Relaxed point defects in Ga4SnSb2Se (I-42m)

Each is one defect in a periodic cell, named by the atoms that it adds and removes. Nearby atoms may have rearranged, and its site needn't be the most stable one. Unless it was free, the lattice is the bulk crystal's, which may come from another functional.

One interstitial Ga atom (Ga25Sb12Se6Sn6, charge +1), relaxed in r2SCAN:
49
Lattice="3.0301 -9.0904 -6.0732 3.0301 9.0904 -6.0732 9.0904 -3.0301 6.0732" pbc="T T T"
Sb 6.067 -3.038 -9.135
Ga 7.508 -4.619 -7.569
Ga 10.578 -1.524 -7.617
Ga 7.58 1.533 -7.589
Ga 4.579 4.57 -7.616
Ga 4.641 -1.438 -7.457
Sn 8.968 -2.986 -6.165
Sn 3.108 2.951 -6.179
Se 6.044 -6.104 -6.102
Se 6.051 6.041 -6.098
Sn 3.018 -3.056 -6.046
Se 12.032 -0.098 -6.03
Se 6.125 0.064 -6.039
Ga 10.491 -4.486 -4.684
Ga 7.549 -7.605 -4.635
Ga 4.581 -4.607 -4.617
Ga 7.547 -1.492 -4.585
Ga 13.625 -1.538 -4.608
Ga 4.568 1.495 -4.595
Ga 10.591 1.482 -4.591
Ga 7.543 4.553 -4.609
Ga 4.562 7.569 -4.643
Sb 6.036 -9.087 -3.066
Sb 3.023 -6.076 -3.067
Sb 6.058 -3.059 -3.058
Sb 3.032 -0.023 -3.064
Sb 9.058 -6.101 -3.039
Ga 12.124 -6.07 -2.976
Sb 12.1 -3.044 -3.045
Sb 9.083 -0.016 -3.033
Sb 6.042 3.033 -3.044
Sb 9.066 6.041 -3.049
Ga 7.587 -4.53 -1.482
Ga 4.514 -1.571 -1.523
Ga 10.555 -1.558 -1.496
Ga 1.531 1.478 -1.509
Ga 7.564 1.513 -1.52
Ga 10.56 4.498 -1.518
Ga 10.5 -7.707 -1.395
Sn 6.035 -0.028 -0.053
Se 9.051 3.002 -0.054
Sn 6.061 -6.057 -0.002
Se 9.081 -3.029 -0.008
Sn 12.087 6.027 -0.043
Ga 10.667 1.413 1.383
Ga 10.566 -4.522 1.464
Ga 7.543 -1.544 1.452
Sb 9.077 -6.074 3.01
Sb 9.08 -0.048 3.024

Se in place of one Ga atom (Ga23Sb12Se7Sn6, charge +1), relaxed in r2SCAN:
48
Lattice="3.0301 -9.0904 -6.0732 3.0301 9.0904 -6.0732 9.0904 -3.0301 6.0732" pbc="T T T"
Sb 6.063 -2.972 -9.051
Se 7.624 1.568 -7.802
Ga 7.603 -4.528 -7.594
Ga 10.573 -1.508 -7.552
Ga 4.535 -1.498 -7.479
Ga 4.543 4.517 -7.519
Se 6.09 -6.022 -6.147
Se 12.138 -0.056 -6.095
Sn 9.04 -2.997 -6.029
Sn 3.043 2.97 -6.005
Se 6.02 6.068 -6.041
Se 5.865 -0.201 -5.786
Ga 7.7 -7.395 -4.732
Ga 4.689 -4.435 -4.726
Ga 10.697 -4.462 -4.604
Ga 13.646 -1.526 -4.563
Ga 10.592 1.36 -4.621
Ga 7.479 4.505 -4.63
Ga 4.519 7.613 -4.574
Ga 7.48 -1.541 -4.496
Ga 4.486 1.374 -4.496
Sb 6.258 -8.984 -3.222
Sb 3.104 -5.868 -3.203
Sb 9.182 -6.009 -3.055
Sb 12.066 2.957 -3.063
Sb 9.036 6.018 -3.071
Sb 12.153 -2.981 -2.961
Sb 2.939 -0.059 -2.952
Sb 9.059 -0.042 -3.007
Sb 6.02 2.983 -3.04
Sb 6.055 -3.071 -2.938
Ga 10.577 -7.651 -1.514
Ga 7.67 -4.537 -1.503
Ga 4.488 -1.551 -1.459
Ga 1.484 1.544 -1.483
Ga 7.604 1.549 -1.497
Ga 10.561 4.502 -1.5
Ga 10.568 -1.523 -1.442
Sn 12.046 -6.08 -0.043
Sn 6.144 -6.034 -0.001
Se 9.086 -3.052 0.036
Sn 6.082 -0.026 -0.04
Se 9.093 3.037 0.016
Sn 12.09 6.061 -0.024
Ga 10.567 -4.582 1.506
Ga 7.57 -1.549 1.488
Ga 10.642 1.573 1.488
Sb 9.098 0.002 3.001

Ga in place of one Se atom (Ga25Sb12Se5Sn6, charge +1), relaxed in r2SCAN:
48
Lattice="3.0301 -9.0904 -6.0732 3.0301 9.0904 -6.0732 9.0904 -3.0301 6.0732" pbc="T T T"
Sb 6.107 -3.032 -9.193
Ga 4.667 -1.388 -7.74
Ga 7.385 1.372 -7.727
Ga 10.589 -1.458 -7.595
Ga 4.551 4.509 -7.602
Ga 7.542 -4.479 -7.52
Se 6.09 -6.03 -6.075
Sn 15.131 -3.029 -6.079
Sn 3.15 -2.906 -6.144
Ga 6.103 0.021 -6.068
Sn 8.965 2.891 -6.082
Se 6.044 6.01 -6.094
Sn 8.999 -2.871 -6.042
Sn 3.169 2.893 -6.035
Ga 13.598 -1.441 -4.665
Ga 4.608 7.569 -4.658
Ga 7.626 -7.532 -4.635
Ga 4.61 -4.48 -4.646
Ga 10.585 -4.514 -4.584
Ga 10.592 1.44 -4.616
Ga 7.508 4.512 -4.61
Ga 7.439 -1.364 -4.396
Ga 4.667 1.357 -4.389
Sb 6.083 -9.043 -3.108
Sb 3.045 -6.006 -3.143
Sb 12.108 -2.961 -3.086
Sb 12.1 2.991 -3.071
Sb 9.091 -6.026 -3.022
Sb 6.072 -3.067 -2.963
Sb 2.993 -0.04 -2.954
Sb 9.038 6.03 -3.047
Sb 9.151 -0.012 -2.935
Sb 6.06 3.055 -2.948
Ga 10.656 -7.542 -1.542
Ga 10.602 4.538 -1.524
Ga 7.546 -4.613 -1.417
Ga 4.525 -1.568 -1.442
Ga 10.6 -1.608 -1.397
Ga 1.533 1.557 -1.436
Ga 7.646 1.56 -1.437
Se 9.111 -9.046 -0.077
Se 9.064 -3.087 0.045
Sn 6.084 -0.006 -0.023
Se 9.116 3.063 0.017
Ga 10.619 -4.561 1.484
Ga 7.558 -1.551 1.497
Ga 10.614 1.494 1.461
Sb 9.123 -0.018 3.024

Sb in place of one Sn atom (Ga64Sb33Se16Sn15, charge +1), relaxed in r2SCAN:
128
Lattice="12.1205 12.1205 0 -12.1205 12.1205 0 0 12.1205 12.1464" pbc="T T T"
Sb 0 0.003 0.001
Se -3.023 3.034 0.001
Se 3.023 3.035 -0.001
Se -3.03 9.104 0.001
Se 3.029 9.102 -0.001
Se 9.097 9.106 0.004
Sn -6.046 12.116 -0.001
Se -3.029 15.161 -0.001
Se 3.029 15.159 0.001
Sn -6.059 18.175 0.001
Ga 1.531 4.55 1.478
Ga -1.534 7.597 1.483
Ga 4.526 7.591 1.475
Ga -4.526 10.592 1.493
Ga 1.528 10.593 1.487
Ga 7.571 10.587 1.479
Ga -1.531 13.649 1.478
Ga 4.523 13.65 1.481
Ga -7.575 13.655 1.471
Ga 10.557 13.682 1.524
Ga -4.53 16.649 1.485
Ga 1.53 16.646 1.491
Ga 7.588 16.655 1.497
Ga -1.532 19.691 1.474
Ga 4.532 19.71 1.492
Ga 1.557 22.683 1.527
Sb -3.028 6.064 3.036
Sb -6.058 9.09 3.036
Sb -0.001 9.089 3.034
Sb 6.056 9.083 3.035
Sb -9.084 12.141 3.031
Sb -3.025 12.12 3.036
Sb 3.032 12.116 3.035
Sb -0.003 15.146 3.034
Sb 6.053 15.148 3.033
Sb -12.104 15.156 3.032
Sb -6.061 15.15 3.036
Sb -9.085 18.179 3.035
Sb -3.03 18.175 3.038
Sb 3.033 18.174 3.036
Sb -0.023 21.203 3.033
Sb -3.036 24.218 3.036
Ga 1.498 7.561 4.581
Ga -1.496 10.623 4.586
Ga 4.562 10.624 4.587
Ga -4.56 13.619 4.583
Ga 1.5 13.62 4.58
Ga 7.559 13.634 4.585
Ga -7.557 16.683 4.59
Ga -1.494 16.681 4.589
Ga 4.563 16.682 4.596
Ga 10.611 16.684 4.59
Ga -4.561 19.679 4.584
Ga 1.513 19.683 4.584
Ga 7.561 19.684 4.59
Ga -1.498 22.742 4.602
Ga 4.562 22.736 4.589
Ga 1.5 25.744 4.598
Se -0.001 6.072 6.073
Sn -3.025 9.09 6.069
Se -6.06 12.128 6.074
Se 0.002 12.13 6.074
Se 6.061 12.13 6.074
Sn -9.085 15.149 6.075
Sn -3.033 15.148 6.067
Sn 3.027 15.141 6.068
Se -6.06 18.189 6.074
Se 0.003 18.192 6.076
Se 6.06 18.192 6.074
Sn -9.083 21.198 6.066
Sn -3.034 21.199 6.075
Sn 3.029 21.211 6.076
Se -0.002 24.252 6.073
Sn -3.026 27.263 6.077
Ga 1.502 10.618 7.54
Ga -1.501 13.622 7.548
Ga 7.558 16.681 7.548
Ga 4.561 13.634 7.563
Ga -4.562 16.679 7.554
Ga 1.509 16.68 7.556
Ga -7.56 19.68 7.562
Ga -1.5 19.682 7.564
Ga 4.56 19.684 7.558
Ga 10.61 19.683 7.563
Ga -4.56 22.741 7.556
Ga 1.497 22.742 7.557
Ga 7.562 22.735 7.557
Ga -1.5 25.743 7.566
Ga 4.559 25.74 7.563
Ga 1.497 28.8 7.555
Sb -3.032 12.137 9.115
Sb -6.06 15.151 9.108
Sb -0.017 15.153 9.114
Sb -9.089 18.174 9.105
Sb -3.034 18.177 9.107
Sb 3.028 18.184 9.107
Sb 9.089 18.174 9.106
Sb -12.094 21.203 9.112
Sb -6.055 21.203 9.108
Sb 0.001 21.21 9.108
Sb 6.061 21.21 9.108
Sb -9.084 24.216 9.108
Sb -3.031 24.237 9.106
Sb 3.026 24.239 9.106
Sb -6.051 27.269 9.11
Sb 0.005 27.268 9.109
Ga 1.565 13.678 10.622
Ga 4.532 16.653 10.647
Ga 10.566 22.678 10.623
Ga -1.531 16.668 10.669
Ga -4.524 19.714 10.667
Ga 1.533 19.719 10.66
Ga 7.592 19.711 10.653
Ga -7.57 22.708 10.667
Ga -1.529 22.713 10.658
Ga 4.526 22.711 10.653
Ga -4.521 25.772 10.662
Ga 1.532 25.77 10.664
Ga 7.576 25.774 10.67
Ga -1.53 28.768 10.654
Ga 4.529 28.77 10.662
Ga 1.538 31.815 10.671
Sn -6.059 18.176 12.142
Sn 0.001 18.191 12.145
Se -9.094 21.228 12.145
Sn 0.001 24.235 12.145
Sn 6.049 24.235 12.144
Sn 0.003 30.283 12.144

Sb in place of one Se atom (Ga64Sb33Se15Sn16, charge -1), relaxed in r2SCAN:
128
Lattice="12.1205 12.1205 0 -12.1205 12.1205 0 0 12.1205 12.1464" pbc="T T T"
Se -3.028 3.044 0.001
Sn -6.057 6.059 0
Sn 0.005 6.054 -0.001
Se -9.09 9.103 0
Se 3.034 9.099 0.002
Se 9.091 9.099 -0.001
Sn 6.065 12.112 0.002
Se -3.027 15.16 0
Se 3.034 15.162 0.003
Sn 0.002 18.174 0
Sn 0 24.236 0.013
Ga 1.525 4.54 1.481
Ga -1.532 7.586 1.477
Ga 4.53 7.589 1.481
Ga -4.535 10.588 1.488
Ga 1.527 10.595 1.486
Ga 7.584 10.598 1.483
Ga -7.583 13.638 1.47
Ga -1.525 13.643 1.475
Ga 4.538 13.651 1.482
Ga 10.591 13.652 1.501
Ga -4.53 16.648 1.489
Ga 1.534 16.658 1.49
Ga 7.59 16.657 1.49
Ga -1.522 19.701 1.469
Ga 4.53 19.711 1.481
Ga 1.529 22.714 1.507
Sb 0.019 3.042 3.023
Sb -3.022 6.055 3.04
Sb -0.001 9.086 3.032
Sb 6.06 9.085 3.032
Sb -9.074 12.136 3.027
Sb -3.027 12.117 3.035
Sb 3.036 12.118 3.035
Sb 9.08 12.102 3.025
Sb -6.066 15.147 3.032
Sb -0.001 15.148 3.032
Sb 6.065 15.149 3.037
Sb -9.082 18.175 3.035
Sb -3.029 18.18 3.033
Sb 3.03 18.186 3.041
Sb -0.02 21.194 3.024
Sb 6.053 21.213 3.04
Ga 1.504 7.559 4.583
Ga -1.499 10.618 4.589
Ga 4.567 10.621 4.591
Ga -4.562 13.622 4.583
Ga 1.505 13.624 4.583
Ga 7.584 13.627 4.589
Ga -7.545 16.692 4.602
Ga -1.498 16.684 4.588
Ga 4.562 16.682 4.585
Ga 10.624 16.663 4.595
Ga -4.57 19.671 4.593
Ga 1.502 19.703 4.592
Ga 7.562 19.683 4.579
Ga -1.51 22.729 4.567
Ga 4.541 22.74 4.599
Ga 1.525 25.763 4.562
Sn -9.07 15.155 6.045
Sn -3.037 21.194 6.038
Se 0.004 6.069 6.074
Se -6.059 12.129 6.076
Se 0.002 12.13 6.074
Se 6.064 12.134 6.071
Sn -3.03 15.146 6.069
Sn 3.034 15.146 6.073
Se -6.056 18.191 6.082
Se 0.002 18.191 6.072
Se 6.062 18.188 6.065
Sn -9.086 21.204 6.07
Sn 3.043 21.192 6.108
Sn 9.092 21.203 6.073
Sb 0.007 24.246 6.07
Sn -3.037 27.277 6.106
Ga 7.551 16.69 7.545
Ga -4.537 22.742 7.544
Ga 1.507 28.784 7.549
Ga 1.504 10.617 7.555
Ga -1.502 13.625 7.563
Ga 4.564 13.624 7.563
Ga -4.557 16.681 7.559
Ga 1.499 16.681 7.554
Ga -7.557 19.685 7.567
Ga -1.498 19.704 7.554
Ga 4.573 19.667 7.552
Ga 10.622 19.68 7.562
Ga 1.519 22.731 7.579
Ga 7.56 22.739 7.555
Ga 4.549 25.744 7.562
Ga -1.508 25.76 7.584
Sb 3.032 12.119 9.108
Sb -6.056 15.148 9.11
Sb 0.003 15.148 9.111
Sb -9.09 18.176 9.105
Sb -3.025 18.187 9.102
Sb 3.03 18.178 9.109
Sb -12.115 21.207 9.111
Sb -6.047 21.214 9.103
Sb 0.027 21.194 9.117
Sb 6.064 21.204 9.11
Sb 3.051 24.221 9.123
Sb 9.089 24.239 9.11
Sb -3.039 24.258 9.114
Sb -6.05 27.268 9.113
Sb -0.007 27.283 9.121
Sb -3.03 30.295 9.108
Ga -1.523 22.713 10.635
Ga 1.538 25.771 10.646
Ga 1.529 13.645 10.668
Ga 4.531 16.648 10.654
Ga -1.529 16.659 10.657
Ga -4.527 19.712 10.663
Ga 1.525 19.702 10.674
Ga 7.597 19.71 10.66
Ga -7.582 22.71 10.656
Ga 4.547 22.717 10.669
Ga 10.597 22.716 10.661
Ga -4.531 25.758 10.673
Ga 7.591 25.774 10.669
Ga -1.516 28.78 10.666
Ga 4.536 28.776 10.659
Ga 1.537 31.826 10.666
Se 3.032 15.16 12.145
Se -3.026 21.224 12.144
Sn -6.057 24.236 12.144
Sn 0.006 24.235 12.132
Sn -6.058 30.293 12.143

One Se vacancy (Ga24Sb12Se5Sn6, charge -2), loosely relaxed in r2SCAN+rVV10:
47
Lattice="3.0159 -9.0477 -6.0405 3.0159 9.0477 -6.0405 9.0477 -3.0159 6.0405" pbc="T T T"
Sb 6.029 -2.96 -9.069
Ga 4.489 4.403 -7.57
Ga 7.551 -4.428 -7.492
Ga 10.515 -1.454 -7.544
Ga 5.033 -0.949 -7.536
Ga 6.957 0.971 -7.515
Sn 3.302 -2.702 -6.182
Sn 8.736 2.705 -6.15
Se 5.994 5.936 -6.066
Sn 3.028 -9.03 -6.034
Se 6.063 -5.968 -6.031
Sn 8.839 -2.714 -5.924
Sn 3.291 2.71 -5.904
Ga 7.544 -7.515 -4.584
Ga 4.548 -4.421 -4.599
Ga 10.487 -4.398 -4.551
Ga 13.516 -1.398 -4.637
Ga 5.097 0.932 -4.564
Ga 10.501 1.453 -4.624
Ga 7.479 4.425 -4.59
Ga 4.588 7.488 -4.61
Ga 7.092 -0.996 -4.518
Sb 3.064 -6.037 -3.087
Sb 12.044 2.966 -3.071
Sb 5.975 -8.998 -3.042
Sb 9.047 -6.002 -3.004
Sb 6.069 -2.984 -2.98
Sb 12.095 -2.959 -3.03
Sb 3.061 -0.005 -3.005
Sb 5.98 2.984 -2.966
Sb 8.98 5.982 -3.025
Sb 9.072 -0.023 -2.935
Ga 10.729 -7.395 -1.52
Ga 1.578 1.542 -1.46
Ga 10.567 4.518 -1.5
Ga 7.389 -4.667 -1.43
Ga 4.461 -1.588 -1.449
Ga 10.546 -1.58 -1.382
Ga 7.629 1.599 -1.439
Se 9.103 -8.942 -0.114
Se 8.974 -3.121 0.045
Sn 6.035 -0.004 -0.04
Se 9.095 3.061 0.054
Ga 10.606 -4.54 1.468
Ga 7.513 -1.551 1.485
Ga 10.689 1.433 1.457
Sb 9.088 -0.012 2.995

One Sb vacancy (Ga24Sb11Se6Sn6, charge +3), relaxed in r2SCAN+rVV10:
47
Lattice="3.0159 -9.0477 -6.0405 3.0159 9.0477 -6.0405 9.0477 -3.0159 6.0405" pbc="T T T"
Sb 6.046 -3.043 -9.066
Ga 7.576 -4.533 -7.547
Ga 4.572 -1.533 -7.539
Ga 10.51 -1.455 -7.535
Ga 7.778 1.228 -7.164
Ga 4.287 4.786 -7.235
Se 6.07 -6.012 -6.094
Sn 9.068 -3.029 -6.038
Se 6.042 -0.115 -5.971
Sn 3.049 2.881 -6.009
Se 6.01 6.099 -5.991
Sn 9.053 3.108 -5.94
Ga 4.761 -4.276 -4.863
Ga 13.328 -1.714 -4.847
Ga 7.546 -7.485 -4.598
Ga 10.623 -4.539 -4.596
Ga 7.541 -1.601 -4.493
Ga 4.627 1.447 -4.527
Ga 10.534 1.448 -4.516
Ga 7.477 4.595 -4.51
Ga 4.48 7.554 -4.536
Sb 5.997 -8.991 -3.085
Sb 9.083 -6.035 -3.051
Sb 12.066 -3.008 -2.958
Sb 3.031 0.003 -3.034
Sb 9.016 -0.032 -2.978
Sb 6.06 3.007 -3.008
Sb 6.006 -3.078 -2.904
Ga 10.536 -7.625 -1.576
Ga 1.564 1.592 -1.559
Ga 7.615 -4.581 -1.466
Ga 4.473 -1.5 -1.471
Ga 10.487 -1.539 -1.455
Ga 7.57 1.539 -1.452
Ga 10.491 4.542 -1.49
Sn 11.935 -6.026 -0.083
Sn 0.09 0.024 -0.097
Se 9.001 -9.016 -0.045
Se 9.026 -3.034 0.002
Sn 6.024 0 -0.012
Se 9.086 3.02 -0.01
Ga 7.541 -1.529 1.442
Ga 10.58 1.539 1.42
Ga 10.549 -4.454 1.454
Sb 9.072 -0.008 2.934
Sb 9.038 -5.987 2.973
Sb 6.005 -2.961 3.025

One Sb vacancy (Ga24Sb11Se6Sn6, charge -3), loosely relaxed in r2SCAN+rVV10:
47
Lattice="3.0159 -9.0477 -6.0405 3.0159 9.0477 -6.0405 9.0477 -3.0159 6.0405" pbc="T T T"
Sn 5.966 0.19 -11.916
Sb 6.09 -2.975 -9.057
Ga 7.216 2.628 -8.169
Ga 4.703 3.353 -8.229
Ga 7.596 -4.564 -7.573
Ga 10.417 -1.307 -7.536
Ga 4.545 -1.594 -7.369
Se 6.149 -6.057 -6.088
Sn 3.073 2.935 -6.145
Sn 9.021 -2.98 -6.04
Se 6.016 -0.02 -6.016
Se 5.983 6.112 -5.951
Sn 3.113 -3.238 -5.852
Ga 7.548 -7.57 -4.557
Ga 10.61 -4.485 -4.565
Ga 7.387 -1.53 -4.557
Ga 4.517 1.386 -4.581
Ga 10.462 1.564 -4.621
Ga 7.536 4.684 -4.592
Ga 4.595 7.677 -4.516
Ga 4.429 -5.028 -4.299
Ga 13.613 -1.077 -4.319
Sb 9.042 -0.081 -3.052
Sb 6.07 2.994 -3.1
Sb 9.07 -5.997 -3.034
Sb 5.941 -3.082 -3.01
Sb 12.148 -3.06 -2.968
Sb 3.017 -0.072 -2.961
Sb 5.809 -8.696 -2.932
Sb 12.158 2.771 -2.925
Sb 9.027 6.112 -2.942
Ga 10.573 -7.52 -1.481
Ga 7.565 -4.472 -1.459
Ga 7.582 1.501 -1.522
Ga 4.506 -1.58 -1.381
Ga 10.52 -1.632 -1.45
Ga 1.56 1.516 -1.44
Ga 10.654 4.547 -1.423
Sn 5.91 -5.948 -0.097
Se 8.964 -8.97 -0.043
Sn 6.085 -0.018 0.005
Se 9.079 3.035 -0.017
Se 9.083 -3.098 0.072
Ga 10.661 1.556 1.39
Ga 7.608 -1.531 1.5
Ga 10.565 -4.678 1.565
Sb 9.139 0.031 2.993

One Sb vacancy (Ga24Sb11Se6Sn6, charge +1), relaxed in r2SCAN+rVV10:
47
Lattice="3.0159 -9.0477 -6.0405 3.0159 9.0477 -6.0405 9.0477 -3.0159 6.0405" pbc="T T T"
Sb 6.069 -2.966 -9.046
Sb 8.835 0.244 -9.001
Ga 7.576 -4.524 -7.556
Ga 7.131 2.021 -7.586
Ga 4.941 3.971 -7.579
Ga 4.624 -1.431 -7.483
Ga 10.443 -1.387 -7.538
Se 6.071 -6.018 -6.086
Sn 9.028 -2.984 -6.034
Se 6.04 0.086 -6.027
Sn 3.035 2.977 -6.015
Sn 9.048 3.008 -6.009
Se 6.011 5.922 -6.026
Ga 4.752 -4.284 -4.831
Ga 13.345 -1.712 -4.843
Ga 10.616 -4.486 -4.588
Ga 7.5 -1.474 -4.552
Ga 7.5 -7.534 -4.537
Ga 4.508 1.439 -4.514
Ga 10.556 1.472 -4.497
Ga 7.582 4.58 -4.535
Ga 4.599 7.557 -4.544
Sb 9.08 -6.014 -3.061
Sb 3.014 -0.066 -2.977
Sb 9.009 -0.019 -2.96
Sb 6.043 3.014 -3.044
Sb 6.031 -3.022 -2.925
Sb 12.061 -2.959 -2.924
Sb 12.262 2.761 -2.944
Sb 9.05 6.061 -2.938
Ga 10.558 -7.596 -1.583
Ga 7.501 1.52 -1.452
Ga 1.551 1.57 -1.54
Ga 10.607 4.402 -1.505
Ga 7.593 -4.568 -1.449
Ga 4.436 -1.595 -1.387
Ga 10.461 -1.523 -1.368
Sn 11.971 -5.992 -0.091
Sn 0.096 -0.034 -0.086
Se 9.004 -9.012 -0.044
Sn 5.99 -0.033 0.029
Se 9.057 3.029 0.001
Se 9.029 -3.077 0.065
Ga 10.606 1.605 1.437
Ga 10.515 -4.57 1.539
Ga 7.535 -1.55 1.484
Sb 9.1 0.005 2.93

One Sb vacancy (Ga24Sb11Se6Sn6, charge -1), relaxed in r2SCAN+rVV10:
47
Lattice="3.0159 -9.0477 -6.0405 3.0159 9.0477 -6.0405 9.0477 -3.0159 6.0405" pbc="T T T"
Sb 6.098 -2.969 -9.019
Ga 4.991 3.933 -7.636
Ga 7.539 -4.571 -7.489
Ga 4.584 -1.405 -7.505
Ga 10.503 -1.347 -7.474
Ga 7.139 2.003 -7.521
Se 5.942 -6.017 -6.059
Sn 3.041 2.98 -6.066
Sn 9.036 -2.984 -6.021
Se 6.05 0.028 -5.994
Sn 9.08 3.018 -5.986
Se 6.028 5.933 -6.009
Ga 7.468 -7.463 -4.626
Ga 10.746 -4.365 -4.573
Ga 3.859 -4.92 -4.531
Ga 7.349 -1.657 -4.506
Ga 14.161 -1.019 -4.523
Ga 4.498 1.423 -4.542
Ga 10.568 1.407 -4.532
Ga 7.582 4.582 -4.511
Ga 4.643 7.573 -4.514
Sb 9.095 -5.929 -3.144
Sb 5.717 -3.299 -3.078
Sb 12.353 -2.744 -3.084
Sb 2.989 -0.11 -3.038
Sb 8.972 -0.119 -3.006
Sb 6.025 2.997 -3.03
Sb 5.892 -8.766 -2.933
Sb 12.223 2.786 -2.94
Sb 9.065 6.088 -2.934
Ga 10.511 -7.503 -1.592
Ga 7.501 -4.542 -1.545
Ga 4.461 -1.648 -1.462
Ga 10.569 -1.57 -1.488
Ga 1.565 1.501 -1.541
Ga 7.527 1.481 -1.48
Ga 10.635 4.467 -1.439
Sn 12.005 -5.986 -0.081
Se 9.122 -8.995 -0.002
Se 8.994 -3.036 -0.043
Sn 0.09 0.008 0.015
Sn 5.958 -0.033 -0.014
Se 9.074 3.029 -0.01
Ga 10.438 -4.575 1.446
Ga 7.546 -1.505 1.457
Ga 10.63 1.587 1.456
Sb 9.09 0.018 2.967

One Sb vacancy (Ga24Sb11Se6Sn6, charge +2, atomic moments summing to 0.4 μB), relaxed in r2SCAN+rVV10:
47
Lattice="3.0159 -9.0477 -6.0405 3.0159 9.0477 -6.0405 9.0477 -3.0159 6.0405" pbc="T T T"
Sb 6.066 -3.032 -9.053
Ga 4.633 4.479 -7.553
Ga 7.561 -4.557 -7.526
Ga 4.592 -1.54 -7.5
Ga 10.501 -1.454 -7.521
Ga 7.62 1.411 -7.32
Se 6.035 -6.006 -6.059
Se 12.014 0.02 -6.066
Sn 3.087 2.96 -6.063
Sn 9.053 -3.03 -6.035
Se 6.041 -0.067 -5.987
Se 5.997 6.05 -6.019
Sn 9.04 3.102 -5.943
Ga 13.355 -1.696 -4.793
Ga 4.651 -4.334 -4.743
Ga 7.528 -7.483 -4.58
Ga 10.622 -4.527 -4.589
Ga 4.513 7.535 -4.56
Ga 7.52 -1.577 -4.516
Ga 4.574 1.457 -4.548
Ga 10.529 1.457 -4.518
Ga 7.483 4.619 -4.513
Sb 5.979 -8.98 -3.065
Sb 9.071 -6.018 -3.041
Sb 3.023 -0.012 -3.02
Sb 9.018 -0.039 -2.982
Sb 6.047 3.004 -3.023
Sb 12.086 2.991 -3.017
Sb 5.998 -3.048 -2.902
Sb 12.068 -3.02 -2.931
Ga 10.531 -7.615 -1.574
Ga 7.597 -4.552 -1.451
Ga 7.564 1.539 -1.466
Ga 1.56 1.594 -1.548
Ga 10.519 4.521 -1.484
Ga 4.458 -1.512 -1.427
Ga 10.503 -1.524 -1.427
Sn 11.923 -6.023 -0.063
Sn 0.087 0.022 -0.082
Se 9.025 -3.024 0.018
Sn 6.018 0.019 -0.003
Se 9.083 3.023 -0.009
Ga 10.616 1.559 1.405
Ga 10.508 -4.477 1.483
Ga 7.542 -1.509 1.456
Sb 9.091 0.016 2.931
Sb 6.02 -2.956 3.046

One Sb vacancy (Ga24Sb11Se6Sn6, charge -2, atomic moments summing to 0.6 μB), loosely relaxed in r2SCAN+rVV10:
47
Lattice="3.0159 -9.0477 -6.0405 3.0159 9.0477 -6.0405 9.0477 -3.0159 6.0405" pbc="T T T"
Ga 5.512 1.726 -9.843
Sb 6.134 -3.016 -9.015
Ga 4.804 4.596 -7.765
Ga 7.073 1.547 -7.748
Ga 7.619 -4.639 -7.539
Ga 10.535 -1.324 -7.506
Ga 4.538 -1.637 -7.376
Sn 8.849 2.929 -6.221
Sn 3.207 3.065 -6.222
Se 6.069 -5.988 -6.12
Sn 9.105 -3.026 -6.081
Se 6.047 -0.146 -5.967
Sn 3.083 -8.924 -5.929
Ga 7.547 -7.417 -4.697
Ga 10.448 1.429 -4.705
Ga 10.773 -4.406 -4.579
Ga 4.542 1.431 -4.626
Ga 7.58 4.568 -4.612
Ga 7.384 -1.768 -4.529
Ga 4.635 7.592 -4.525
Ga 3.293 -4.715 -3.76
Sb 9.117 -5.932 -3.128
Sb 5.676 -3.312 -3.096
Sb 9.007 -0.16 -3.085
Sb 2.969 -0.04 -3.065
Sb 6.093 2.964 -3.098
Sb 11.912 3.008 -3.054
Sb 6.045 -8.855 -3.028
Sb 12.379 -2.924 -2.984
Ga 7.453 -4.572 -1.571
Ga 10.473 -7.543 -1.537
Ga 4.548 -1.53 -1.525
Ga 10.637 -1.542 -1.534
Ga 7.629 1.485 -1.534
Ga 1.6 1.557 -1.472
Ga 10.555 4.64 -1.409
Se 8.988 -3.006 -0.087
Se 9.064 -9.014 -0.023
Se 3.042 -2.944 0.032
Sn 6.057 0.016 -0.042
Se 9.126 3.015 -0.019
Sn 11.953 -6.161 0.109
Ga 10.395 -4.508 1.426
Ga 10.707 1.527 1.419
Ga 7.573 -1.5 1.463
Sb 5.999 -2.939 3.05
Sb 9.114 0.032 2.977

One Sn vacancy (Ga24Sb12Se6Sn5, charge +4), relaxed in r2SCAN+rVV10:
47
Lattice="3.0159 -9.0477 -6.0405 3.0159 9.0477 -6.0405 9.0477 -3.0159 6.0405" pbc="T T T"
Sb 5.937 -3.047 -9.072
Ga 7.512 -4.549 -7.544
Ga 10.517 -1.501 -7.507
Ga 4.56 -1.422 -7.519
Ga 7.474 1.451 -7.484
Ga 4.521 4.47 -7.483
Sn 8.991 -3.006 -6.051
Sn 3.024 -2.93 -6.042
Se 6.02 -0.007 -6.038
Se 6.08 -5.963 -5.936
Ga 7.615 -7.505 -4.576
Ga 10.502 -4.548 -4.627
Ga 4.539 -4.425 -4.572
Ga 7.494 -1.489 -4.571
Ga 4.536 1.458 -4.564
Ga 10.537 1.496 -4.567
Ga 7.517 4.51 -4.551
Ga 13.186 -1.092 -4.289
Ga 4.922 7.124 -4.245
Sb 12.033 -3.068 -3.082
Sb 6.053 -8.975 -3.042
Sb 3.088 -5.998 -3.038
Sb 9.049 -6.002 -2.989
Sb 6.046 -3 -2.99
Sb 3.038 -0.056 -2.955
Sb 9.032 -0.018 -3.044
Sb 6.007 2.997 -3.022
Ga 1.943 1.95 -1.754
Ga 10.159 4.106 -1.788
Ga 7.558 -4.489 -1.462
Ga 10.509 -1.544 -1.52
Ga 7.54 1.495 -1.522
Ga 10.559 -7.465 -1.45
Ga 4.581 -1.523 -1.424
Se 9.006 -8.985 -0.07
Sn 6.019 -6.032 -0.03
Se 3.05 -3.066 -0.047
Se 9.066 -3.029 -0.005
Sn 12.052 -0.094 -0.022
Sn 6.092 -0.016 0.04
Se 9.001 2.953 0.032
Ga 10.55 1.446 1.416
Ga 10.524 -4.454 1.467
Ga 7.633 -1.574 1.451
Sb 9.117 -6.067 3.014
Sb 6.02 -2.961 3.019
Sb 8.993 0.022 3.058
